Relaxed surfaces of MoW2 (Fd-3m)

Miller indices refer to the conventional cell with roughly a = 7.3 Å. A slab's termination, or an adsorbate's site, needn't be the most stable one. Unless it was free, the lattice is the bulk crystal's, which may come from another functional.

A (311) slab (16 Mo and 32 W atoms), relaxed in r2SCAN:
48
Lattice="9.0189 0 0 3.0063 9.9707 0 0 0 23.6212" pbc="T T F"
W 5.491 5.432 7.419
W 7.456 4.467 8.414
W 3.311 4.412 8.538
W 3.886 6.998 8.465
W 4.838 9.419 8.484
W 2.612 1.808 8.581
W 7.806 9.889 8.557
Mo 8.761 1.452 8.694
Mo 10.186 6.382 8.698
Mo 5.298 2.831 9.005
Mo 6.595 7.343 9.008
W 9.846 3.778 9.399
W 11.325 8.875 9.438
W 6.683 0.707 10.445
W 8.954 8.226 10.455
Mo 5.224 5.191 10.553
W 8.277 5.675 10.603
Mo 3.678 0.255 10.659
W 7.591 3.184 10.693
W 2.918 3.139 10.812
W 4.446 8.251 10.781
Mo 2.247 6.113 10.912
Mo 0.753 1.146 10.975
W 5.278 2.493 11.822
W 6.748 7.478 11.799
Mo 11.273 8.825 12.646
Mo 9.779 3.857 12.709
W 7.58 1.72 12.84
W 9.107 6.832 12.809
W 4.434 6.787 12.928
W 3.748 4.296 13.019
Mo 8.347 9.716 12.962
Mo 6.801 4.779 13.069
W 3.071 1.745 13.166
W 5.342 9.264 13.176
W 0.701 1.096 14.183
W 2.179 6.192 14.222
Mo 5.43 2.628 14.613
Mo 6.727 7.139 14.616
Mo 1.84 3.589 14.924
Mo 3.264 8.518 14.928
W 9.413 8.163 15.041
W 4.22 0.082 15.064
W 7.187 0.552 15.137
W 8.714 5.559 15.083
W 8.139 2.973 15.156
W 4.569 5.504 15.207
W 6.534 4.538 16.202

A (311) slab with H2O added as an adsorbate (2 H, 16 Mo, 1 O and 32 W atoms), relaxed in r2SCAN with the first 25 atoms held:
51
Lattice="9.0189 0 0 3.0063 9.9707 0 0 0 23.6212" pbc="T T F"
W 5.491 5.432 6.169
W 7.456 4.467 7.164
W 3.886 6.997 7.215
W 4.839 9.419 7.234
W 2.612 1.808 7.33
W 3.311 4.412 7.289
W 7.805 9.889 7.307
Mo 8.762 1.452 7.444
Mo 10.186 6.382 7.448
Mo 5.298 2.831 7.755
Mo 6.595 7.342 7.758
W 9.846 3.778 8.149
W 11.325 8.875 8.188
W 6.683 0.707 9.195
W 8.954 8.225 9.205
Mo 5.224 5.191 9.303
Mo 3.678 0.255 9.409
W 7.591 3.183 9.443
W 8.277 5.675 9.353
W 4.446 8.251 9.531
W 2.918 3.139 9.562
Mo 0.753 1.146 9.725
Mo 2.247 6.113 9.662
W 6.748 7.478 10.549
W 5.278 2.493 10.573
Mo 11.268 8.825 11.402
Mo 9.78 3.856 11.463
W 7.58 1.717 11.59
W 9.108 6.825 11.562
W 4.432 6.788 11.681
Mo 8.34 9.714 11.707
W 3.757 4.295 11.769
Mo 6.805 4.789 11.808
W 3.066 1.749 11.918
W 5.342 9.264 11.926
W 0.7 1.093 12.939
W 2.177 6.187 12.973
Mo 5.423 2.607 13.368
Mo 6.731 7.103 13.371
Mo 1.834 3.582 13.676
Mo 3.258 8.511 13.679
W 4.222 0.086 13.813
W 9.405 8.164 13.786
W 7.189 0.547 13.895
W 8.125 2.968 13.907
W 8.713 5.546 13.851
W 4.567 5.497 13.957
W 6.514 4.51 14.993
H 6.683 2.997 17.053
O 6.281 3.883 17.076
H 5.344 3.751 17.279

A (311) slab with NH3 added as an adsorbate (3 H, 16 Mo, 1 N and 32 W atoms), relaxed in r2SCAN with the first 25 atoms held:
52
Lattice="9.0189 0 0 3.0063 9.9707 0 0 0 23.6212" pbc="T T F"
W 5.491 5.432 6.169
W 7.456 4.467 7.164
W 3.886 6.997 7.215
W 4.839 9.419 7.234
W 2.612 1.808 7.33
W 3.311 4.412 7.289
W 7.805 9.889 7.307
Mo 8.762 1.452 7.444
Mo 10.186 6.382 7.448
Mo 5.298 2.831 7.755
Mo 6.595 7.342 7.758
W 9.846 3.778 8.149
W 11.325 8.875 8.188
W 6.683 0.707 9.195
W 8.954 8.225 9.205
Mo 5.224 5.191 9.303
Mo 3.678 0.255 9.409
W 7.591 3.183 9.443
W 8.277 5.675 9.353
W 4.446 8.251 9.531
W 2.918 3.139 9.562
Mo 0.753 1.146 9.725
Mo 2.247 6.113 9.662
W 6.748 7.478 10.549
W 5.278 2.493 10.573
Mo 11.268 8.825 11.402
Mo 9.78 3.857 11.462
W 7.582 1.72 11.591
W 9.107 6.828 11.562
W 4.432 6.787 11.681
Mo 8.342 9.716 11.706
W 3.753 4.295 11.771
Mo 6.805 4.785 11.799
W 3.07 1.749 11.918
W 5.34 9.264 11.926
W 0.702 1.096 12.938
W 2.176 6.194 12.975
Mo 5.427 2.609 13.369
Mo 6.723 7.106 13.371
Mo 1.835 3.586 13.676
Mo 3.259 8.515 13.68
W 4.221 0.074 13.812
W 8.71 5.543 13.845
W 9.398 8.158 13.794
W 7.187 0.539 13.89
W 8.127 2.963 13.912
W 4.557 5.496 13.961
W 6.519 4.527 14.988
H 6.103 3.156 17.235
N 6.365 4.137 17.161
H 7.26 4.254 17.627
H 5.668 4.694 17.645
